Relaxed structures from a DFT study of Ga on As's site at the Ga core of the 90° Shockley partial in GaAs (F-43m)

They can include metastable forms and reference structures, such as a clean host or a free molecule. Learned potentials proposed many of the starting structures, and made any amorphous part.

The defect in the dipole's cell (As287Ga289, charge +2), relaxed in r2SCAN:
576
Lattice="19.6274 -19.6999 0.0151 21.968 19.6999 -0.0305 0 0 16.0337" pbc="T T T"
As 20.435 -16.82 0.022
Ga 22.72 -15.981 0.031
As 15.68 -13.534 0.013
As 22.62 -13.529 0.018
Ga 18 -12.711 0.016
Ga 24.896 -12.662 0.015
As 10.983 -10.255 0.02
As 17.971 -10.251 0.005
As 24.877 -10.224 0.004
Ga 20.29 -9.433 0.006
As 27.205 -6.987 -0.002
Ga 29.51 -6.201 0.018
Ga 8.657 -6.073 0.016
Ga 22.645 -6.148 -0.002
As 29.566 -3.744 0.009
As 8.607 -3.551 0.016
Ga 3.832 -2.857 0.022
Ga 1.12 0.424 0.032
As 35.445 2.824 0.005
As 7.602 2.974 0.031
Ga 16.58 3.694 -0.009
Ga 23.469 3.715 -0.012
Ga 37.757 3.708 -0.007
As 16.675 6.141 0.001
As 30.6 6.105 0.03
As 23.584 6.171 -0.006
Ga 18.981 6.967 -0.007
Ga 25.918 6.99 0
Ga 32.938 6.951 0
As 12.14 9.416 -0.009
As 19.016 9.419 0
As 25.965 9.459 -0.002
Ga 14.438 10.206 0.025
Ga 21.317 10.257 -0.008
Ga 28.296 10.289 0.01
As 21.288 12.715 -0.01
As 28.29 12.774 -0.005
Ga 16.696 13.462 -0.01
Ga 23.593 13.546 -0.011
As 23.494 16.003 -0.018
Ga 18.857 16.797 -0.018
As 3.477 -0.407 0.104
Ga 30.584 3.617 0.084
As 14.411 12.643 0.067
Ga 31.878 -3.019 0.215
Ga 8.116 0.574 0.192
As 32.433 -0.629 0.725
As 34.727 -0.62 1.743
Ga 10.804 0.668 1.686
Ga 12.185 -6.102 1.95
As 12.268 -3.595 1.889
As 28.791 -0.476 1.943
As 14.992 -0.377 1.916
Ga 24.321 0.428 1.924
As 16.983 -16.818 2.016
Ga 19.285 -15.982 2.025
As 19.17 -13.531 2.017
As 26.034 -13.467 2.015
Ga 14.471 -12.752 2.017
Ga 21.472 -12.708 2.021
As 14.47 -10.267 2.007
As 21.44 -10.255 2.009
As 28.307 -10.241 1.998
Ga 30.619 -9.503 2.006
Ga 9.817 -9.402 2.027
Ga 16.805 -9.439 2.011
Ga 23.74 -9.425 2.012
As 30.611 -7.078 2.007
As 16.848 -6.97 2.006
As 23.772 -6.976 2.002
As 9.834 -6.898 2.022
Ga 19.185 -6.154 2.002
Ga 26.077 -6.172 2
As 19.31 -3.694 2
As 26.17 -3.716 1.992
As 5.063 -3.647 2.027
Ga 35.112 -3.039 2.008
Ga 21.647 -2.859 1.99
Ga 28.474 -2.933 2.01
Ga 14.683 -2.821 1.955
As 21.961 -0.41 1.968
Ga 17.36 0.416 1.957
Ga 39.28 0.431 1.976
As 4.232 2.889 2.023
As 17.679 2.858 1.99
As 24.63 2.874 1.98
As 10.884 3.07 2.013
Ga 34.154 3.569 2.009
Ga 19.999 3.695 1.987
Ga 27.005 3.671 1.993
Ga 6.465 3.807 2.027
Ga 13.202 3.784 1.991
As 20.115 6.149 1.996
As 27.086 6.141 1.998
As 34.101 6.071 1.995
As 13.254 6.211 2.004
Ga 29.434 6.942 2.039
Ga 8.692 7.034 1.973
Ga 15.562 6.971 2.007
Ga 22.43 6.988 1.996
As 15.579 9.408 2.024
As 22.475 9.447 1.998
As 29.463 9.434 2.014
Ga 17.871 10.233 2.005
Ga 24.793 10.279 1.999
As 17.837 12.681 2.005
As 24.779 12.743 1.994
Ga 20.123 13.521 1.995
Ga 27.099 13.586 2.003
As 20.016 15.975 1.984
Ga 22.296 16.817 1.983
As 21.971 19.274 1.992
Ga 32.897 -6.303 2.114
Ga 7.385 -2.759 2.074
Ga 4.671 0.451 2.08
As 31.707 2.771 2.136
As 32.86 -3.873 2.239
As 7.098 -0.3 2.241
Ga 31.034 0.395 2.452
As 11.651 -0.374 3.742
Ga 11.13 -2.789 3.923
As 38.083 -0.432 3.918
Ga 27.644 0.404 3.897
Ga 35.697 0.412 3.881
As 20.435 -16.822 4.029
Ga 22.719 -15.985 4.046
As 15.677 -13.546 4.016
As 22.614 -13.537 4.028
Ga 17.999 -12.72 4.019
Ga 24.896 -12.698 4.037
As 10.982 -10.266 4.026
As 17.975 -10.261 4.01
As 24.862 -10.259 4.02
Ga 27.158 -9.467 4.01
Ga 13.307 -9.406 4.004
Ga 20.293 -9.439 4.012
As 20.333 -6.983 4.002
As 27.162 -7.038 4.007
As 13.336 -6.912 3.988
Ga 29.473 -6.333 4.012
Ga 22.645 -6.151 4.004
Ga 15.69 -6.114 4.001
Ga 8.665 -6.023 4.036
As 29.466 -3.919 3.998
As 36.245 -3.77 4.031
As 22.764 -3.697 3.992
As 15.781 -3.643 4.002
As 8.68 -3.513 4.047
Ga 3.801 -2.869 4.021
Ga 18.16 -2.851 3.994
Ga 25.079 -2.877 3.993
As 3.466 -0.413 4.029
As 18.441 -0.403 3.998
As 25.343 -0.424 3.962
Ga 1.136 0.426 4.001
Ga 13.988 0.427 3.978
Ga 20.819 0.423 3.978
As 28.145 2.828 4.02
As 14.268 2.878 3.976
As 21.132 2.869 3.986
As 35.416 2.855 3.997
As 7.541 3.028 4.045
Ga 16.575 3.689 3.997
Ga 23.473 3.701 3.984
Ga 37.753 3.696 3.982
Ga 9.792 3.896 4.049
As 16.674 6.139 4.009
As 23.587 6.163 3.994
As 9.824 6.3 3.991
Ga 32.939 6.937 4.008
Ga 12.135 7.023 4.011
Ga 18.978 6.962 4.001
Ga 25.92 6.985 3.998
As 12.134 9.447 4.011
As 19.013 9.413 4.004
As 25.967 9.455 3.999
Ga 14.444 10.195 4.037
Ga 21.312 10.252 4.002
Ga 28.297 10.293 4.011
As 21.281 12.708 3.998
As 28.304 12.779 4.002
Ga 16.696 13.48 4.017
Ga 23.583 13.536 3.996
As 23.473 15.991 3.987
Ga 18.859 16.816 3.981
Ga 30.567 3.608 4.131
As 30.594 6.096 4.071
As 14.429 12.623 4.077
Ga 31.675 -3.044 4.243
Ga 8.037 0.646 4.368
As 31.156 -0.64 4.77
Ga 10.248 0.63 5.438
As 28.85 -0.623 5.757
As 34.787 -0.482 5.932
Ga 39.254 0.418 5.932
As 16.957 -16.828 6.021
Ga 19.266 -15.996 6.031
As 19.159 -13.542 6.027
Ga 14.509 -12.712 6.02
Ga 21.464 -12.718 6.033
As 21.432 -10.264 6.021
As 14.489 -10.243 6.004
As 28.304 -10.233 6.024
Ga 30.614 -9.48 6.035
Ga 9.815 -9.407 6.03
Ga 16.819 -9.427 6.009
Ga 23.731 -9.434 6.022
As 30.61 -7.052 6.039
As 16.86 -6.966 5.993
As 23.759 -6.988 6.013
As 9.828 -6.914 6.03
Ga 19.193 -6.15 6
Ga 26.065 -6.204 6.016
Ga 12.172 -6.067 6.002
As 26.133 -3.758 6.008
As 4.996 -3.704 6.022
As 19.318 -3.694 5.984
As 12.227 -3.576 5.99
Ga 28.431 -3.028 5.984
Ga 21.652 -2.859 5.993
Ga 35.088 -2.946 6.019
Ga 7.293 -2.815 6.036
Ga 14.638 -2.791 6.024
As 21.954 -0.411 5.977
Ga 17.305 0.42 6.024
Ga 24.284 0.439 5.975
As 4.212 2.882 6.043
As 10.925 2.944 5.959
As 17.687 2.862 5.999
As 24.607 2.882 5.997
Ga 13.216 3.735 5.99
Ga 20.007 3.69 5.993
Ga 26.968 3.696 5.995
Ga 34.234 3.685 6.04
As 20.118 6.147 6.003
As 34.153 6.149 6.012
As 13.254 6.175 5.997
As 27.071 6.157 6.01
Ga 8.684 7.04 6.013
Ga 15.556 6.965 6.018
Ga 22.431 6.976 6
Ga 29.416 6.966 6.047
As 15.578 9.403 6.038
As 22.469 9.433 6.004
As 29.454 9.444 6.022
Ga 17.874 10.222 6.01
Ga 24.783 10.254 6.004
As 17.847 12.667 6.009
As 24.752 12.713 6
Ga 20.124 13.529 6.001
Ga 27.065 13.54 6.001
As 20.015 15.987 5.99
Ga 22.297 16.825 5.992
As 21.983 19.285 5.971
As 26.03 -13.486 6.054
Ga 32.906 -6.29 6.092
As 6.725 -0.407 6.138
As 14.903 -0.337 6.113
Ga 4.45 0.423 6.085
Ga 6.462 3.777 6.068
As 32.875 -3.857 6.172
As 31.907 2.821 6.152
Ga 32.556 0.439 6.461
As 10.153 -0.415 7.674
Ga 10.813 -2.799 7.902
As 25.493 -0.417 7.92
Ga 27.891 0.419 7.889
Ga 35.941 0.387 7.889
As 20.419 -16.826 8.041
As 15.68 -13.537 8.03
As 22.615 -13.533 8.041
Ga 18 -12.714 8.032
Ga 24.893 -12.667 8.043
As 10.981 -10.259 8.037
As 17.972 -10.253 8.019
As 24.876 -10.227 8.031
Ga 13.315 -9.429 8.008
Ga 20.29 -9.432 8.022
Ga 27.181 -9.435 8.034
As 13.362 -6.955 7.976
As 20.329 -6.974 8.01
As 27.205 -6.988 8.027
Ga 29.51 -6.202 8.037
Ga 8.591 -6.132 8.033
Ga 15.709 -6.146 7.997
Ga 22.644 -6.144 8.014
As 36.239 -3.795 8.006
As 8.503 -3.674 8.036
As 15.836 -3.688 7.976
As 22.767 -3.685 8.001
As 29.568 -3.744 8.028
Ga 3.805 -2.871 8.039
Ga 18.196 -2.868 7.991
Ga 25.086 -2.859 8.002
As 18.525 -0.423 7.968
As 38.244 -0.436 7.978
Ga 20.848 0.425 7.972
As 35.445 2.822 8.024
As 7.618 2.886 8.03
As 21.133 2.872 8.001
As 28.178 2.857 7.978
As 14.362 3.007 8.004
Ga 23.466 3.709 8.002
Ga 37.757 3.705 8.011
Ga 9.855 3.787 7.976
Ga 16.645 3.759 8.006
As 30.598 6.102 8.046
As 9.837 6.214 7.991
As 16.712 6.189 8.018
As 23.578 6.162 8.01
Ga 12.136 6.988 8.001
Ga 19.006 6.995 8.01
Ga 25.908 6.973 8.016
Ga 32.936 6.95 8.017
As 12.136 9.415 8.008
As 19.026 9.438 8.018
As 25.945 9.434 8.014
Ga 14.434 10.208 8.043
Ga 21.323 10.264 8.009
Ga 28.27 10.253 8.027
As 21.284 12.718 8.008
As 28.245 12.718 8.012
Ga 16.697 13.464 8.008
Ga 23.585 13.54 8.006
As 23.474 15.995 8.001
Ga 18.861 16.798 8.001
Ga 22.702 -15.988 8.05
As 3.427 -0.422 8.115
Ga 1.092 0.416 8.053
Ga 7.879 0.409 8.112
Ga 30.582 3.616 8.1
As 14.411 12.645 8.085
Ga 31.879 -3.019 8.233
Ga 13.899 0.621 8.203
As 32.435 -0.629 8.744
Ga 11.664 0.611 9.238
As 12.258 -3.594 9.835
As 34.729 -0.621 9.762
Ga 12.182 -6.074 9.941
Ga 24.325 0.43 9.935
As 10.98 2.905 9.932
As 16.981 -16.82 10.039
Ga 19.282 -15.986 10.047
As 19.167 -13.534 10.037
As 26.039 -13.505 10.028
Ga 14.47 -12.754 10.033
Ga 21.469 -12.71 10.04
As 14.471 -10.271 10.018
As 21.437 -10.255 10.027
As 28.312 -10.278 10.03
Ga 30.616 -9.511 10.024
Ga 9.816 -9.4 10.044
Ga 16.806 -9.442 10.022
Ga 23.736 -9.422 10.031
As 30.61 -7.085 10.027
As 16.851 -6.975 10.011
As 23.769 -6.971 10.02
As 9.833 -6.906 10.027
Ga 19.186 -6.154 10.014
Ga 26.074 -6.165 10.021
As 5.023 -3.678 10.049
As 19.318 -3.694 10.003
As 26.167 -3.71 10.01
Ga 35.113 -3.041 10.027
Ga 21.652 -2.854 10.002
Ga 28.472 -2.932 10.026
Ga 14.697 -2.814 9.957
As 28.785 -0.474 9.959
As 15.222 -0.402 9.989
As 21.97 -0.406 9.974
Ga 17.51 0.415 10.002
Ga 39.289 0.429 10.008
As 4.226 2.873 10.034
As 17.712 2.87 10.009
As 24.629 2.876 9.997
Ga 34.153 3.568 10.028
Ga 20.018 3.702 10.011
Ga 27.004 3.671 10.011
Ga 6.473 3.759 9.998
Ga 13.213 3.822 9.984
As 27.084 6.139 10.015
As 34.099 6.07 10.013
As 13.271 6.236 10.018
As 20.127 6.155 10.014
Ga 8.706 6.984 10.003
Ga 15.577 6.987 10.023
Ga 22.436 6.988 10.016
As 15.585 9.42 10.041
As 22.473 9.445 10.016
As 29.462 9.428 10.03
Ga 17.876 10.242 10.024
Ga 24.787 10.269 10.018
As 17.84 12.688 10.025
As 24.763 12.729 10.014
Ga 20.125 13.525 10.016
Ga 27.078 13.561 10.019
As 20.017 15.978 10.006
Ga 22.297 16.819 10.009
As 21.985 19.276 10.037
Ga 32.896 -6.307 10.133
Ga 7.339 -2.813 10.077
Ga 4.612 0.425 10.098
Ga 29.433 6.94 10.057
As 6.978 -0.366 10.224
As 31.704 2.771 10.154
As 32.86 -3.876 10.257
Ga 31.031 0.395 10.467
As 11.824 -0.39 11.518
Ga 11.192 -2.769 11.872
As 38.081 -0.434 11.942
Ga 27.64 0.406 11.915
Ga 35.696 0.412 11.9
As 15.675 -13.545 12.035
As 22.616 -13.541 12.045
Ga 17.997 -12.719 12.036
Ga 24.899 -12.708 12.037
As 10.983 -10.265 12.041
As 17.972 -10.26 12.027
As 24.863 -10.265 12.031
Ga 27.159 -9.472 12.022
Ga 13.31 -9.41 12.015
Ga 20.289 -9.437 12.028
As 20.33 -6.98 12.018
As 27.161 -7.041 12.022
As 13.344 -6.918 11.971
Ga 29.471 -6.334 12.028
Ga 15.701 -6.129 12.011
Ga 22.641 -6.146 12.02
Ga 8.678 -6.006 12.032
As 29.463 -3.919 12.015
As 15.813 -3.666 11.99
As 22.76 -3.692 12.009
As 8.714 -3.491 12.038
Ga 18.188 -2.856 12.005
Ga 25.075 -2.87 12.01
As 18.539 -0.413 12.04
As 25.338 -0.417 11.982
Ga 14.095 0.403 11.973
Ga 20.883 0.425 12.014
As 28.143 2.83 12.038
As 14.28 2.873 11.97
As 21.146 2.875 12.013
As 35.415 2.855 12.016
As 7.552 2.988 12.034
Ga 9.853 3.711 11.975
Ga 16.578 3.689 12.006
Ga 23.481 3.707 12.007
Ga 37.753 3.696 12.002
As 16.682 6.139 12.023
As 9.86 6.168 12.003
As 23.593 6.168 12.015
Ga 32.938 6.938 12.026
Ga 12.132 7.007 12.019
Ga 18.984 6.965 12.017
Ga 25.925 6.99 12.017
As 12.128 9.433 12.03
As 19.017 9.415 12.022
As 25.972 9.461 12.017
Ga 21.315 10.255 12.021
Ga 28.303 10.301 12.025
As 21.284 12.71 12.019
As 28.314 12.789 12.015
Ga 16.693 13.476 12.037
Ga 23.586 13.539 12.018
As 23.479 15.995 12.014
Ga 18.858 16.814 12.002
As 20.442 -16.825 12.052
Ga 22.727 -15.991 12.056
As 36.243 -3.773 12.051
Ga 3.81 -2.868 12.051
As 3.509 -0.409 12.107
Ga 1.165 0.424 12.054
Ga 30.566 3.609 12.149
As 30.593 6.097 12.09
Ga 14.44 10.185 12.055
As 14.426 12.615 12.096
Ga 31.673 -3.045 12.259
Ga 7.992 0.595 12.268
As 31.152 -0.64 12.786
Ga 10.275 0.485 13.097
As 28.847 -0.623 13.774
As 12.303 -3.603 13.927
As 34.779 -0.484 13.946
As 16.962 -16.825 14.04
Ga 19.272 -15.994 14.049
As 19.159 -13.54 14.044
Ga 14.508 -12.709 14.039
Ga 21.464 -12.717 14.046
As 21.43 -10.263 14.036
As 28.312 -10.255 14.023
As 14.488 -10.239 14.02
Ga 30.614 -9.484 14.049
Ga 9.819 -9.403 14.047
Ga 16.82 -9.429 14.028
Ga 23.729 -9.435 14.031
As 16.861 -6.968 14.013
As 23.756 -6.988 14.026
As 9.838 -6.899 14.035
Ga 19.194 -6.152 14.021
Ga 26.061 -6.2 14.027
Ga 12.192 -6.113 13.998
As 26.128 -3.754 14.022
As 5.048 -3.669 14.043
As 19.322 -3.697 14.009
Ga 28.428 -3.028 14
Ga 21.656 -2.859 14.017
Ga 35.084 -2.948 14.036
Ga 7.362 -2.779 14.037
Ga 14.707 -2.82 14.013
As 21.972 -0.412 14.024
Ga 17.375 0.42 14.036
Ga 24.297 0.442 14.009
Ga 39.255 0.42 13.954
As 10.93 2.81 14.042
As 17.679 2.864 14.018
As 24.613 2.886 14.02
Ga 13.2 3.703 13.979
Ga 20.005 3.694 14.016
Ga 26.972 3.701 14.016
Ga 6.479 3.789 14.047
As 20.119 6.149 14.022
As 34.153 6.149 14.029
As 13.243 6.152 14.009
As 27.075 6.163 14.029
Ga 15.55 6.944 14.029
Ga 8.706 7.011 13.987
Ga 22.435 6.983 14.019
As 22.477 9.442 14.023
As 29.459 9.454 14.038
Ga 17.869 10.213 14.027
Ga 24.795 10.27 14.022
As 17.845 12.66 14.027
As 24.775 12.732 14.019
Ga 20.123 13.526 14.02
Ga 27.093 13.57 14.015
As 20.017 15.984 14.01
Ga 22.3 16.825 14.014
As 21.986 19.284 14.001
As 26.041 -13.481 14.057
As 30.608 -7.055 14.055
Ga 32.904 -6.293 14.108
As 14.992 -0.375 14.081
As 4.237 2.885 14.057
Ga 34.233 3.686 14.057
Ga 29.419 6.972 14.066
As 15.573 9.387 14.055
As 32.872 -3.86 14.188
Ga 4.574 0.438 14.15
As 31.906 2.822 14.168
As 6.927 -0.353 14.256
Ga 32.551 0.439 14.476
Ga 11.122 -0.089 15.395
Ga 11.008 -2.928 15.89
As 25.501 -0.419 15.948
Ga 27.897 0.418 15.91
Ga 35.933 0.388 15.901
Ga 13.317 -9.43 16.029
Ga 27.182 -9.432 16.027
As 20.329 -6.974 16.031
As 13.365 -6.948 16.001
Ga 15.717 -6.148 16.021
As 36.235 -3.797 16.022
As 15.838 -3.691 16.009
As 22.767 -3.689 16.024
Ga 18.198 -2.872 16.017
Ga 25.087 -2.861 16.022
As 18.505 -0.426 16.017
As 38.231 -0.439 15.989
Ga 20.838 0.425 16.011
Ga 13.707 0.515 16.016
As 14.256 2.919 16.016
As 21.131 2.873 16.021
As 28.181 2.858 15.996
Ga 9.842 3.836 15.995
As 9.844 6.252 15.996
Ga 12.149 6.991 16.015
